Relaxed crystal structures

Cs3VO4 (Pmmn), relaxed in r2SCAN:
{"group": "Pmmn", "origin": 2, "cell": {"a": 6.25, "b": 8.995, "c": 6.61}, "sites": [["Cs", "2a", 0.25, 0.25, 0.1958], ["Cs", "4e", 0.25, 0.0052, 0.7155], ["V", "2b", 0.25, 0.75, 0.2943], ["O", "4e", 0.25, 0.591, 0.1505], ["O", "4f", 0.5281, 0.25, 0.5512]]}

Cs3VO4 (P21/m), relaxed in r2SCAN:
{"group": "P2_1/m", "cell": {"a": 6.383, "b": 8.962, "c": 6.577, "beta": 98.74}, "sites": [["Cs", "2e", 0.1619, 0.25, 0.1819], ["Cs", "4f", 0.2861, 0.0088, 0.7149], ["V", "2e", 0.761, 0.25, 0.7037], ["O", "4f", 0.7708, 0.4081, 0.8518], ["O", "2e", 0.5284, 0.25, 0.5328], ["O", "2e", 0.9688, 0.25, 0.5633]]}

Cs3VO4 (Pnma), relaxed in r2SCAN:
{"group": "Pnma", "cell": {"a": 8.444, "b": 9.214, "c": 9.529}, "sites": [["Cs", "4c", 0.1724, 0.25, 0.0059], ["Cs", "8d", 0.0316, 0.5156, 0.2808], ["V", "4c", 0.2294, 0.25, 0.5225], ["O", "4c", 0.0349, 0.25, 0.4682], ["O", "4c", 0.233, 0.25, 0.7039], ["O", "8d", 0.178, 0.596, 0.9636]]}

Cs3InV2O8 (P-3m1), relaxed in r2SCAN:
{"group": "P-3m1", "cell": {"a": 5.967, "c": 8.318}, "sites": [["Cs", "1a", 0, 0, 0], ["Cs", "2d", "1/3", "2/3", 0.2626], ["In", "1b", 0, 0, 0.5], ["V", "2d", "1/3", "2/3", 0.7102], ["O", "2d", "1/3", "2/3", 0.91], ["O", "6i", 0.1736, 0.8264, 0.6471]]}

CsBaVO4 (P212121), relaxed in r2SCAN:
{"group": "P2_12_12_1", "cell": {"a": 6.063, "b": 8.09, "c": 10.523}, "sites": [["Cs", "4a", 0.007, 0.1011, 0.4174], ["Ba", "4a", 0.0133, 0.2499, 0.8051], ["V", "4a", 0.0113, 0.5288, 0.4154], ["O", "4a", 0.0042, 0.4518, 0.5678], ["O", "4a", 0.0453, 0.7366, 0.4281], ["O", "4a", 0.231, 0.9815, 0.1623], ["O", "4a", 0.2372, 0.4547, 0.3349]]}

Cs2BaPbV2O8 (P21), relaxed in r2SCAN:
{"group": "P2_1", "cell": {"a": 8.153, "b": 10.706, "c": 6.153, "beta": 91.08}, "sites": [["Cs", "2a", 0.0999, 0.4174, 0.7222], ["Pb", "2a", 0.2182, 0.8158, 0.8518], ["V", "2a", 0.5242, 0.3921, 0.7587], ["O", "2a", 0.4667, 0.5446, 0.7478], ["O", "2a", 0.7382, 0.3855, 0.7947], ["O", "2a", 0.9771, 0.1672, 0.9832], ["O", "2a", 0.4458, 0.3253, 0.9861], ["Cs", "2a", 0.3906, 0.5674, 0.2624], ["Ba", "2a", 0.2678, 0.1836, 0.2414], ["V", "2a", 0.9504, 0.5774, 0.2284], ["O", "2a", 0.033, 0.4268, 0.2223], ["O", "2a", 0.7463, 0.5549, 0.1846], ["O", "2a", 0.5469, 0.8191, 0.4698], ["O", "2a", -0.0158, 0.6457, 0.4723]]}

CsTlBa2V2O8 (P21), relaxed in r2SCAN:
{"group": "P2_1", "cell": {"a": 8.016, "b": 10.45, "c": 6.01, "beta": 89.93}, "sites": [["Tl", "2a", 0.0686, 0.422, 0.7725], ["Ba", "2a", 0.251, 0.7986, 0.7607], ["V", "2a", 0.5314, 0.4146, 0.7603], ["O", "2a", 0.4547, 0.5676, 0.7542], ["O", "2a", 0.7444, 0.4258, 0.7897], ["O", "2a", 0.9818, 0.159, 0.986], ["O", "2a", 0.4596, 0.3338, 0.9889], ["Cs", "2a", 0.396, 0.5798, 0.2561], ["Ba", "2a", 0.2494, 0.2006, 0.2687], ["V", "2a", 0.9695, 0.5808, 0.2589], ["O", "2a", 0.0467, 0.4268, 0.2439], ["O", "2a", 0.7611, 0.568, 0.2937], ["O", "2a", 0.517, 0.836, 0.4818], ["O", "2a", 0.0456, 0.6588, 0.4888]]}

Cs3Na2TlV2O8 (Pm), relaxed in r2SCAN:
{"group": "Pm", "cell": {"a": 8.3, "b": 6.091, "c": 6.035, "beta": 95.75}, "sites": [["Cs", "1a", 0.185, 0, 0.16], ["Na", "1a", 0.9697, 0, 0.6079], ["Tl", "1a", 0.4793, 0, 0.7303], ["V", "1a", 0.7545, 0, 0.1679], ["O", "1a", 0.5452, 0, 0.1455], ["O", "1a", 0.8103, 0, 0.9011], ["O", "2c", 0.8323, 0.2265, 0.3081], ["Cs", "1b", 0.8168, 0.5, 0.8301], ["Na", "1b", 0.028, 0.5, 0.3549], ["Cs", "1b", 0.5153, 0.5, 0.3051], ["V", "1b", 0.2431, 0.5, 0.7883], ["O", "1b", 0.4503, 0.5, 0.8035], ["O", "1b", 0.182, 0.5, 0.0524], ["O", "2c", 0.1666, 0.2726, 0.6455]]}

CsTlBa2V2O8 (P3), relaxed in r2SCAN:
{"group": "P3", "cell": {"a": 6.315, "c": 7.87}, "sites": [["Ba", "1a", 0, 0, 0], ["Cs", "1a", 0, 0, 0.4883], ["Ba", "1b", "1/3", "2/3", 0.8083], ["Tl", "1c", "2/3", "1/3", 0.1985], ["V", "1b", "1/3", "2/3", 0.2697], ["V", "1c", "2/3", "1/3", 0.7218], ["O", "1b", "1/3", "2/3", 0.4853], ["O", "1c", "2/3", "1/3", 0.5098], ["O", "3d", 0.2384, 0.8579, 0.1878], ["O", "3d", 0.7293, 0.1109, 0.7938]]}
